Relaxed point defects in TiGeO4 (I41md)

Each is one defect in a periodic cell, named by the atoms that it adds and removes. Nearby atoms may have rearranged, and its site needn't be the most stable one. Unless it was free, the lattice is the bulk crystal's, which may come from another functional.

Ti in place of one O atom (Ge16O63Ti17, charge +6), loosely relaxed in r2SCAN+rVV10:
96
Lattice="6.3336 -6.3336 5.8725 6.3336 6.3336 5.8725 -6.3336 -6.3336 5.8725" pbc="T T T"
O 1.302 -0.137 1.452
Ge 0.244 -0.132 2.949
Ti 3.115 -3.174 2.985
O 0.021 -1.938 3.03
O -1.901 -3.205 4.425
Ge 0.02 -3.202 4.412
Ti 3.218 -0.035 4.443
O 1.96 -3.169 4.493
O 4.449 -3.234 4.483
O 1.255 -0.001 4.475
O 4.464 3.152 4.464
O 0.031 -4.421 5.824
O -0.06 -1.97 5.831
Ti -0.27 -6.251 5.942
Ti 6.258 -6.311 5.921
O 6.354 -4.407 5.896
Ge -3.109 -3.211 5.86
Ge 3.273 -3.194 5.926
Ti -0.047 -0.199 5.896
Ti 6.258 0.032 5.906
O 3.249 1.238 5.917
O 6.333 1.945 5.88
O 6.235 4.435 5.904
O -3.092 -5.114 5.956
O 3.196 -5.129 5.95
O 3.272 -1.274 5.958
Ge 3.279 3.128 5.953
O 1.917 -3.158 7.184
O -1.862 -3.21 7.29
Ti 6.536 -3.071 7.287
Ge 3.165 0.033 7.344
O 1.235 0.075 7.311
Ti 6.366 3.171 7.334
Ge -3.171 -6.391 7.384
O 1.177 -6.363 7.369
Ge 3.055 -6.397 7.353
Ti 0.014 -3.264 7.377
O 5.072 0.039 7.405
O 7.577 -0.024 7.378
O 4.43 3.147 7.389
O -1.256 -6.308 7.494
O 5.08 -6.194 7.537
O 4.419 -3.304 7.519
O 6.601 -4.507 8.692
O -3.131 -7.595 8.811
O 3.148 -7.567 8.786
O -3.192 -5.129 8.783
O 3.014 -5.088 8.79
Ti -2.992 -3.241 8.783
O 0.178 -1.935 8.846
O 6.32 -1.86 8.802
O 9.488 -1.287 8.82
O 3.124 -1.201 8.761
Ge 0.067 0.029 8.819
Ge 6.309 0.112 8.773
O 3.124 1.217 8.788
O 9.456 1.199 8.81
Ti 3.124 3.119 8.812
O 0.014 -8.237 8.929
Ge 0.054 -6.304 8.868
O 0.1 -4.384 8.904
Ti 2.652 -2.94 8.858
O 6.443 1.933 8.871
Ti 4.809 -4.484 9.035
O -1.2 -6.293 10.233
O 5.128 -6.061 10.214
O 4.232 -3.247 10.233
O 5.116 0.038 10.199
Ge 0.011 -9.552 10.346
O 1.231 -6.356 10.294
Ge 7.204 -2.027 10.316
O 7.552 -0.228 10.291
O 1.238 0.006 10.297
Ti 3.119 0.026 10.333
Ti 9.621 0.057 10.282
O 1.935 -9.492 10.364
Ti 3.06 -6.492 10.359
O 8.368 -3.295 10.371
Ge -0.029 -3.123 10.364
O 1.833 -3.098 10.496
O -0.032 -8.266 11.71
O 3.276 -7.621 11.835
O 3.148 -5.136 11.801
Ge 3.208 -3.218 11.815
O 6.225 -1.984 11.763
O 3.312 -1.27 11.802
O 9.506 -1.291 11.791
O 8.237 -3.23 13.124
O 2.034 -9.476 13.174
O 4.478 -3.297 13.173
O 1.976 -3.136 13.209
Ge 3.154 -6.348 13.266
O 5.111 -6.293 13.28
Ti 6.331 -3.034 13.383
O 6.397 -4.402 14.756
O 5.148 -6.361 16.087

Ti in place of one O atom (Ge16O63Ti17, charge +3, atomic moments summing to 0.8 μB), loosely relaxed in r2SCAN+rVV10:
96
Lattice="6.3336 -6.3336 5.8725 6.3336 6.3336 5.8725 -6.3336 -6.3336 5.8725" pbc="T T T"
O 1.376 -0.151 1.326
Ge 0.545 -0.036 2.949
O 3.062 1.176 2.899
Ti 3.165 3.115 2.94
O 0.047 -1.85 3.001
O 4.43 -3.209 4.444
O -1.924 -3.15 4.434
Ge 0.002 -3.138 4.422
Ti 3.274 -0.076 4.438
O 4.4 3.133 4.434
O 1.936 -3.116 4.468
O 1.354 -0.132 4.573
O 0.006 -4.379 5.823
O -0.094 -1.919 5.841
O 6.242 4.452 5.828
Ti 6.244 -6.229 5.864
O -3.123 -5.109 5.908
O 3.118 -5.102 5.887
Ge -3.159 -3.228 5.88
Ge 3.233 -3.224 5.879
Ti 6.3 0.167 5.893
O 3.232 1.227 5.918
Ge 3.186 3.134 5.905
O 3.334 -1.301 5.973
O 1.949 -3.137 7.223
Ti 6.399 -2.807 7.215
Ge -3.081 -6.388 7.329
Ge 3.04 -6.391 7.289
O 1.202 -6.343 7.35
O -1.951 -3.23 7.319
Ti -0.056 -3.207 7.313
Ge 3.173 0.007 7.349
O 4.414 3.166 7.326
Ti 6.329 3.323 7.339
O -1.224 -6.277 7.402
O 4.965 -6.163 7.352
O 1.253 -0.012 7.372
O 5.111 0.006 7.409
O 7.568 -0.048 7.381
O 4.502 -3.354 7.492
O 3.144 -7.566 8.741
O -0.001 -8.258 8.836
O -3.118 -7.584 8.77
Ge 0.03 -6.345 8.808
O 3.034 -5.112 8.768
Ti 2.842 -3.044 8.818
O 0.055 -1.923 8.843
O 3.178 -1.237 8.765
Ge 0.024 -0.012 8.828
Ge 6.358 0.117 8.826
O 3.153 1.215 8.772
O 9.453 1.222 8.782
O 6.376 1.993 8.841
Ti 3.146 3.116 8.791
Ti 9.433 3.14 8.81
Ti 4.931 -4.866 8.88
O 0.072 -4.382 8.857
O 6.363 -1.899 8.88
O -1.189 -6.259 10.212
O 1.219 -6.331 10.249
O 4.396 -3.335 10.214
O 5.101 0.049 10.195
Ti 9.479 -0.042 10.249
Ge -0.003 -9.517 10.253
O 1.927 -9.473 10.333
Ti 3.059 -6.56 10.333
O 5 -6.158 10.292
O 8.273 -3.181 10.323
Ge -0.055 -3.121 10.293
O 1.234 0.006 10.26
Ti 3.13 -0.004 10.305
O 7.557 0 10.25
O 1.886 -3.121 10.401
Ge 6.42 -3.038 10.35
O -0.048 -8.176 11.599
O 6.364 -4.385 11.683
O 0.004 -4.333 11.72
O 6.275 -1.902 11.74
O 3.322 -1.303 11.737
Ti 6.248 0.02 11.696
O 0.021 -10.659 11.75
Ti 6.294 -6.335 11.782
O 3.092 -5.136 11.792
Ge 3.197 -3.245 11.772
O 9.5 -1.284 11.759
O 3.175 -7.637 11.854
O 1.904 -9.534 13.186
Ge 3.166 -6.324 13.247
O 4.408 -3.243 13.18
Ti 6.312 -3.217 13.222
O 8.272 -3.177 13.161
O 1.94 -3.126 13.162
O 5.087 -6.315 13.289
O 3.167 -7.596 14.638
O 6.378 -4.425 14.725
O 5.105 -6.303 16.095

Ti in place of one O atom (Ge16O63Ti17, charge +5, atomic moments summing to 0.8 μB), loosely relaxed in r2SCAN+rVV10:
96
Lattice="6.3336 -6.3336 5.8725 6.3336 6.3336 5.8725 -6.3336 -6.3336 5.8725" pbc="T T T"
O 1.293 -0.056 1.469
Ge 0.052 -0.147 2.905
O 0.009 -1.939 3.016
O 1.203 0.391 4.28
O -1.93 -3.269 4.435
Ge 0.012 -3.214 4.411
O 1.926 -3.209 4.418
O 4.426 -3.242 4.421
Ti 3.238 0.092 4.376
O 4.431 3.098 4.438
O 0.028 -4.434 5.831
Ge 3.181 -3.189 5.832
O -0.005 -1.956 5.764
Ti 0.256 -6.261 5.898
Ti 6.318 -6.273 5.868
O 3.113 -5.134 5.909
O 3.181 -1.272 5.858
Ti 0.041 -0.097 5.929
O 3.217 1.204 5.947
Ge 3.227 3.143 5.895
O -3.166 -5.103 5.972
O -1.945 -3.167 7.248
O 1.893 -3.124 7.215
Ti 6.253 -2.95 7.188
Ge -3.064 -6.407 7.336
O -1.171 -6.396 7.324
Ge 3.226 -6.401 7.319
O 4.363 -3.222 7.306
Ge 3.253 -0.107 7.325
O 4.429 3.165 7.307
Ti 6.351 3.306 7.268
O 1.3 -6.462 7.408
O 5.131 -6.304 7.394
Ti -0.076 -3.127 7.356
O 1.313 -0.163 7.404
O 5.17 -0.142 7.394
O 7.602 -0.132 7.369
O 3.126 -5.153 8.716
O -3.075 -5.124 8.702
Ti 2.906 -3.31 8.713
Ge 6.429 0.229 8.731
O 3.182 1.192 8.654
O -3.164 -7.574 8.786
O 3.269 -7.585 8.784
Ge -0.005 -6.354 8.802
O 0.046 -4.428 8.798
Ti -3.136 -3.183 8.768
O 6.354 2.001 8.795
Ti 3.193 3.191 8.767
O -0.009 -8.276 8.861
O -0.004 -1.94 8.853
O 3.379 -1.327 8.948
O 6.165 -2.302 8.997
O 7.563 -0.059 10.149
Ge 0.012 -9.579 10.222
O -1.203 -6.29 10.226
O 1.266 -6.339 10.194
O 5.176 -6.133 10.194
Ge 4.851 -1.722 10.222
O 1.228 -0.006 10.213
Ti 9.567 0.024 10.234
O 5.152 0.054 10.17
Ti 3.009 0.312 10.246
O 1.934 -9.629 10.295
Ti 3.211 -6.348 10.265
Ti 6.598 -3.91 10.256
O 4.345 -3.44 10.332
O 8.33 -3.287 10.324
Ge -0.034 -3.192 10.274
O 1.879 -3.227 10.33
O 6.177 -1.967 11.537
O 0.003 -8.253 11.575
O -0.025 -1.908 11.648
O 3.379 -1.297 11.59
O -0.005 -10.716 11.724
Ge 3.123 -9.497 11.747
O 3.183 -7.618 11.744
Ti 0.082 -6.272 11.673
O 0.02 -4.399 11.736
O 9.543 -1.271 11.745
O 3.116 -5.173 11.812
Ge 3.078 -3.309 11.784
O 6.368 -4.517 11.967
O 4.376 -3.181 13.137
O 8.274 -3.095 13.141
O 1.868 -9.512 13.216
Ge 3.186 -6.407 13.227
O 5.104 -6.43 13.226
O 1.918 -3.111 13.17
Ti 6.327 -3.041 13.164
O 3.151 -5.137 14.596
O 6.35 -4.425 14.649
O 3.217 -7.614 14.651
Ge 6.338 -6.317 14.653
Ti 3.218 -3.171 14.674
O 5.13 -6.293 16.082

Ge in place of one O atom (Ge17O63Ti16, charge +2), loosely relaxed in r2SCAN+rVV10:
96
Lattice="6.3336 -6.3336 5.8725 6.3336 6.3336 5.8725 -6.3336 -6.3336 5.8725" pbc="T T T"
O 1.335 -0.041 1.388
Ge 0.261 -0.197 2.842
O -0.01 -1.967 2.986
Ge 0.002 -3.195 4.43
O 1.26 0.001 4.404
Ti 3.209 -0.022 4.408
O 4.398 3.175 4.448
O 1.929 -3.165 4.456
O 4.427 -3.169 4.453
O -1.937 -3.145 4.459
Ti 0.014 -6.298 5.848
Ti 6.286 -6.273 5.839
O -0.022 -4.391 5.846
O -0.015 -1.924 5.812
O -3.135 -5.108 5.919
O 3.17 -5.095 5.9
Ge -3.198 -3.233 5.888
Ge 3.212 -3.205 5.89
O 3.224 -1.274 5.934
Ti 0.042 0.028 5.906
Ti 6.307 0.113 5.882
O 3.19 1.239 5.915
Ge 3.169 3.154 5.906
O 5.03 -6.419 7.172
O 1.929 -3.188 7.247
Ti 6.331 -2.878 7.205
Ge -3.096 -6.379 7.344
Ge 3.152 -6.364 7.312
O -1.959 -3.167 7.29
Ti -0.061 -3.128 7.308
Ge 3.173 0.004 7.345
O 4.404 3.18 7.302
Ti 6.335 3.203 7.285
O -1.221 -6.347 7.377
O 1.269 -6.283 7.395
O 4.452 -3.217 7.417
O 1.274 -0.018 7.406
O 5.093 -0.013 7.38
O 7.56 0.013 7.376
O -3.174 -7.58 8.773
O 3.181 -7.548 8.764
Ge 0.005 -6.327 8.803
O -3.152 -5.126 8.757
O 3.377 -5.088 8.779
O -0.007 -4.389 8.826
Ti -3.154 -3.2 8.795
Ti 2.878 -3.047 8.812
O 0.039 -1.92 8.833
O 6.382 -1.845 8.837
O 3.175 -1.24 8.767
Ge 0.013 0.011 8.813
Ge 6.338 0.074 8.829
O 3.199 1.221 8.767
O 6.313 1.944 8.849
Ti 3.183 3.115 8.789
Ti 9.494 3.143 8.826
O 0.014 -8.245 8.852
Ge 5.171 -4.755 9.245
Ge 0.009 -9.521 10.245
O -1.218 -6.314 10.224
O 1.227 -6.265 10.217
O 1.255 0.015 10.205
O 5.105 0.009 10.238
O 7.569 0.034 10.242
O 1.923 -9.493 10.321
O 4.287 -3.256 10.3
O 8.3 -3.194 10.312
Ge -0.066 -3.141 10.267
Ge 6.47 -3.017 10.305
Ti 3.151 -0.006 10.309
Ti 9.505 -0.045 10.26
Ti 3.054 -6.56 10.354
O 1.843 -3.185 10.357
O 4.974 -6.173 10.481
O 0.01 -8.195 11.612
O -0.005 -10.672 11.727
O -0.045 -4.374 11.687
O 0.003 -1.929 11.691
O 6.334 -1.9 11.715
O 3.062 -5.125 11.807
O 6.4 -4.386 11.773
Ge 3.131 -3.231 11.788
O 3.209 -1.288 11.764
O 9.432 -1.273 11.759
O 3.102 -7.641 11.86
O 1.877 -9.575 13.218
O 1.913 -3.165 13.195
O 4.386 -3.195 13.174
Ti 6.311 -3.176 13.205
O 8.275 -3.162 13.192
Ge 3.173 -6.311 13.251
O 5.089 -6.347 13.273
O 3.141 -7.584 14.635
O 3.157 -5.102 14.659
O 6.338 -4.414 14.714
O 5.101 -6.342 16.07

Ge in place of one O atom (Ge17O63Ti16, charge +4), loosely relaxed in r2SCAN+rVV10:
96
Lattice="6.3336 -6.3336 5.8725 6.3336 6.3336 5.8725 -6.3336 -6.3336 5.8725" pbc="T T T"
O 1.227 0.032 1.532
O -0.069 -1.898 3
O 1.258 0.058 4.276
Ge -0.015 -3.218 4.371
O 1.907 -3.194 4.403
Ti 3.257 0.02 4.353
O -1.945 -3.154 4.455
O 4.395 -3.124 4.464
O 4.397 3.176 4.455
Ti 0.001 -6.291 5.839
O -0.01 -4.409 5.813
O 0.018 -2.025 5.821
Ti -6.283 -6.324 5.867
O -3.186 -5.096 5.91
O 3.145 -5.077 5.903
Ge 3.123 -3.168 5.874
O 2.948 -1.234 5.914
Ti 0.449 -0.319 5.863
O 3.151 1.22 5.905
Ge 3.171 -6.309 7.329
O -1.938 -3.179 7.265
O 1.908 -3.222 7.325
Ti 6.331 -3.172 7.278
O 4.369 -3.136 7.269
O 4.367 3.166 7.285
Ti 6.291 3.21 7.331
O -1.227 -6.351 7.369
Ge -3.173 -6.314 7.357
O 1.241 -6.345 7.389
O 5.079 -6.304 7.384
Ti -0.011 -3.25 7.392
Ge 3.227 -0.02 7.356
O 5.094 -0.001 7.354
O 7.585 0.042 7.378
O 1.28 0.061 7.464
O -3.12 -7.585 8.738
O 3.178 -7.599 8.714
Ge 0.004 -6.276 8.817
Ge 6.285 -6.293 8.82
O -3.121 -5.1 8.767
O 3.197 -5.132 8.804
Ti -3.097 -3.162 8.773
Ti 3.191 -3.228 8.761
O -0.055 -1.897 8.81
O 6.308 -1.853 8.774
O 3.194 -1.26 8.785
Ge 6.324 0.037 8.813
O 3.204 1.223 8.755
O 6.283 1.924 8.819
Ti 3.219 3.096 8.814
O -0.013 -8.191 8.92
O -0.039 -4.401 8.887
O 6.269 -4.356 8.874
Ti 3.109 -6.546 10.205
O -1.212 -6.332 10.248
O 1.251 -6.302 10.234
Ge 6.446 -2.996 10.153
O 1.215 0.035 10.21
Ti 3.152 -0.002 10.239
O 5.095 -0.009 10.243
O 7.564 -0.001 10.213
Ge -0.013 -9.504 10.314
O 1.908 -9.489 10.297
O 8.257 -3.216 10.309
Ge -0.031 -3.115 10.298
O 1.881 -3.136 10.288
Ti 9.514 -0.009 10.293
O 5.135 -6.253 10.386
O 4.413 -3.276 10.411
O -0.012 -10.726 11.699
O 0.017 -8.247 11.705
Ge 5.054 -4.721 11.717
O -0.002 -4.371 11.704
Ge 9.486 -3.179 11.747
O 6.357 -1.995 11.671
O -0.001 -1.906 11.709
Ge 3.12 -9.546 11.759
O 3.131 -7.595 11.805
Ti 0.031 -6.298 11.759
O 3.236 -5.082 11.777
Ge 2.966 -3.007 11.758
O 3.128 -1.197 11.785
O 9.475 -1.247 11.781
O 4.417 -3.25 13.04
O 5.126 -6.262 13.131
O 8.226 -3.23 13.145
O 1.917 -9.519 13.198
Ge 3.125 -6.389 13.249
O 1.899 -3.15 13.213
Ti 6.411 -2.925 13.319
O 3.197 -7.581 14.642
O 3.206 -5.11 14.609
Ge 6.289 -6.274 14.69
O 6.276 -4.343 14.694
Ti 3.187 -3.201 14.697
O 5.092 -6.309 16.105

Ge in place of one O atom (Ge17O63Ti16, charge +6), loosely relaxed in r2SCAN+rVV10:
96
Lattice="6.3336 -6.3336 5.8725 6.3336 6.3336 5.8725 -6.3336 -6.3336 5.8725" pbc="T T T"
O 1.259 0 1.527
Ti 3.108 -3.213 2.994
O -0.096 -1.867 3.032
O 1.276 0.05 4.267
Ge -0.054 -3.232 4.37
O 1.897 -3.202 4.416
Ti 3.236 0.029 4.353
O 4.391 3.176 4.446
O -1.958 -3.174 4.462
O 4.394 -3.166 4.451
O 0.022 -4.422 5.811
O -0.013 -2.053 5.827
Ti -6.231 -6.289 5.873
O -3.203 -5.097 5.919
O 3.148 -5.089 5.906
Ge 3.154 -3.184 5.876
O 2.937 -1.255 5.913
Ti 0.518 -0.399 5.869
Ti 6.234 0.098 5.873
O 3.159 1.205 5.903
Ge 3.153 3.153 5.872
O -1.203 -6.331 7.348
Ge 3.211 -6.312 7.337
O -1.937 -3.22 7.273
O 1.915 -3.233 7.319
O 4.372 -3.165 7.281
Ti 6.322 -3.122 7.256
O 4.363 3.165 7.284
Ti 6.257 3.284 7.34
O 1.259 -6.354 7.401
Ge -3.127 -6.324 7.36
O 5.105 -6.288 7.397
Ti -0.048 -3.286 7.388
Ge 3.219 -0.047 7.373
O 5.058 0.022 7.368
O 7.469 0.01 7.376
O 1.335 0.041 7.479
O -3.067 -7.617 8.727
O 3.192 -7.619 8.694
Ti 3.122 -3.239 8.725
Ge -0.016 -6.255 8.797
Ge 6.325 -6.239 8.808
O 3.203 -5.162 8.848
O -3.135 -5.109 8.761
Ti -3.114 -3.18 8.777
O -0.055 -1.87 8.781
O 6.254 -1.817 8.754
O 3.236 -1.291 8.82
Ge 6.289 0.072 8.828
O 3.207 1.217 8.763
O 6.289 1.947 8.806
Ti 3.199 3.086 8.817
O -0.04 -8.162 8.933
O 0 -4.384 8.904
O 6.329 -4.335 8.855
Ge 6.453 -2.939 10.097
Ti 2.989 -6.6 10.188
O -1.23 -6.292 10.218
O 1.206 -6.341 10.229
O 1.252 0.027 10.228
O 7.583 -0.015 10.185
Ge -0.021 -9.49 10.325
O 1.909 -9.432 10.309
O 8.246 -3.234 10.314
Ge -0.044 -3.082 10.29
O 1.906 -3.113 10.29
Ti 3.205 0.034 10.251
O 5.118 0.013 10.273
Ti 9.575 -0.009 10.288
O 5.221 -6.133 10.495
O 4.543 -3.44 10.479
O 0.013 -10.713 11.705
O -0.036 -8.221 11.694
Ge 4.741 -4.845 11.731
O 0.007 -4.34 11.703
O 6.378 -2.047 11.674
O -0.006 -1.886 11.697
Ti 6.441 0.026 11.703
Ge 3.118 -9.548 11.768
O 3.187 -7.584 11.834
O 2.999 -5.137 11.777
Ge 2.925 -2.951 11.77
O 3.21 -1.199 11.787
O 9.486 -1.246 11.773
O 5.314 -6.082 12.982
O 4.508 -3.419 12.952
O 8.217 -3.262 13.139
O 1.918 -9.471 13.198
O 1.908 -3.111 13.228
Ge 2.913 -6.432 13.269
Ti 6.422 -2.886 13.372
O 3.23 -7.586 14.629
O 3.199 -5.136 14.557
Ge 6.365 -6.244 14.702
O 6.332 -4.321 14.707
O 5.123 -6.276 16.075

Ge in place of one O atom (Ge17O63Ti16, charge +5, atomic moments summing to 0.7 μB), loosely relaxed in r2SCAN+rVV10:
96
Lattice="6.3336 -6.3336 5.8725 6.3336 6.3336 5.8725 -6.3336 -6.3336 5.8725" pbc="T T T"
O 1.247 0.009 1.54
Ti 3.136 -3.207 2.977
O -0.086 -1.881 3.026
O 1.26 0.055 4.278
Ge -0.038 -3.235 4.372
O 1.9 -3.196 4.412
Ti 3.246 0.032 4.355
O 4.392 3.172 4.45
O -1.952 -3.18 4.459
O 4.395 -3.149 4.459
O 0.01 -4.423 5.813
O -0.003 -2.046 5.824
Ti -6.213 -6.297 5.87
O -3.203 -5.101 5.916
O 3.142 -5.083 5.907
Ge 3.139 -3.175 5.876
O 2.944 -1.245 5.914
Ti 0.462 -0.363 5.863
Ti 6.306 0.085 5.884
O 3.157 1.214 5.905
Ge 3.206 -6.314 7.333
O -1.941 -3.206 7.268
O 1.908 -3.226 7.32
O 4.371 -3.147 7.276
Ti 6.318 -3.122 7.261
O 4.365 3.169 7.285
Ti 6.271 3.276 7.339
O 1.252 -6.358 7.4
Ge -3.134 -6.325 7.359
O -1.211 -6.345 7.356
O 5.099 -6.301 7.387
Ti -0.044 -3.278 7.391
Ge 3.219 -0.033 7.361
O 5.08 0.005 7.358
O 7.547 0.023 7.372
O 1.289 0.061 7.46
O -3.088 -7.603 8.736
O 3.194 -7.607 8.715
Ti 3.136 -3.231 8.739
Ge -0.01 -6.27 8.81
Ge 6.297 -6.255 8.817
O -3.127 -5.107 8.764
O 3.202 -5.143 8.818
Ti -3.123 -3.168 8.776
O -0.058 -1.888 8.792
O 6.289 -1.83 8.762
O 3.211 -1.274 8.798
Ge 6.318 0.062 8.813
O 3.204 1.217 8.752
O 6.291 1.938 8.806
Ti 3.204 3.09 8.816
O -0.024 -8.18 8.928
O -0.017 -4.396 8.897
O 6.295 -4.343 8.867
Ge 6.44 -2.967 10.12
Ti 3.05 -6.557 10.199
O -1.219 -6.312 10.239
O 1.231 -6.317 10.231
O 1.237 0.032 10.209
Ti 3.202 0.018 10.244
O 7.577 -0.01 10.196
Ge -0.02 -9.505 10.317
O 1.904 -9.475 10.299
O 8.247 -3.225 10.311
Ge -0.043 -3.098 10.294
O 1.89 -3.126 10.287
O 5.113 0.002 10.254
Ti 9.563 -0.003 10.288
O 5.161 -6.194 10.442
O 4.47 -3.354 10.446
O 0 -10.721 11.706
O -0.006 -8.234 11.694
Ge 4.915 -4.772 11.736
O 0.004 -4.35 11.707
Ge 9.488 -3.177 11.745
O 6.366 -2.028 11.671
O -0.006 -1.892 11.699
Ti 6.421 0.025 11.705
Ge 3.115 -9.547 11.762
O 3.154 -7.598 11.809
O 3.131 -5.102 11.777
Ge 2.949 -2.988 11.76
O 3.161 -1.201 11.783
O 9.478 -1.246 11.777
O 4.456 -3.331 12.999
O 5.161 -6.196 13.078
O 8.225 -3.241 13.145
O 1.917 -9.496 13.2
O 1.902 -3.124 13.219
Ge 3.047 -6.407 13.251
Ti 6.419 -2.908 13.348
O 3.224 -7.584 14.634
O 3.196 -5.12 14.59
Ge 6.318 -6.268 14.696
O 6.297 -4.338 14.694
O 5.111 -6.291 16.096
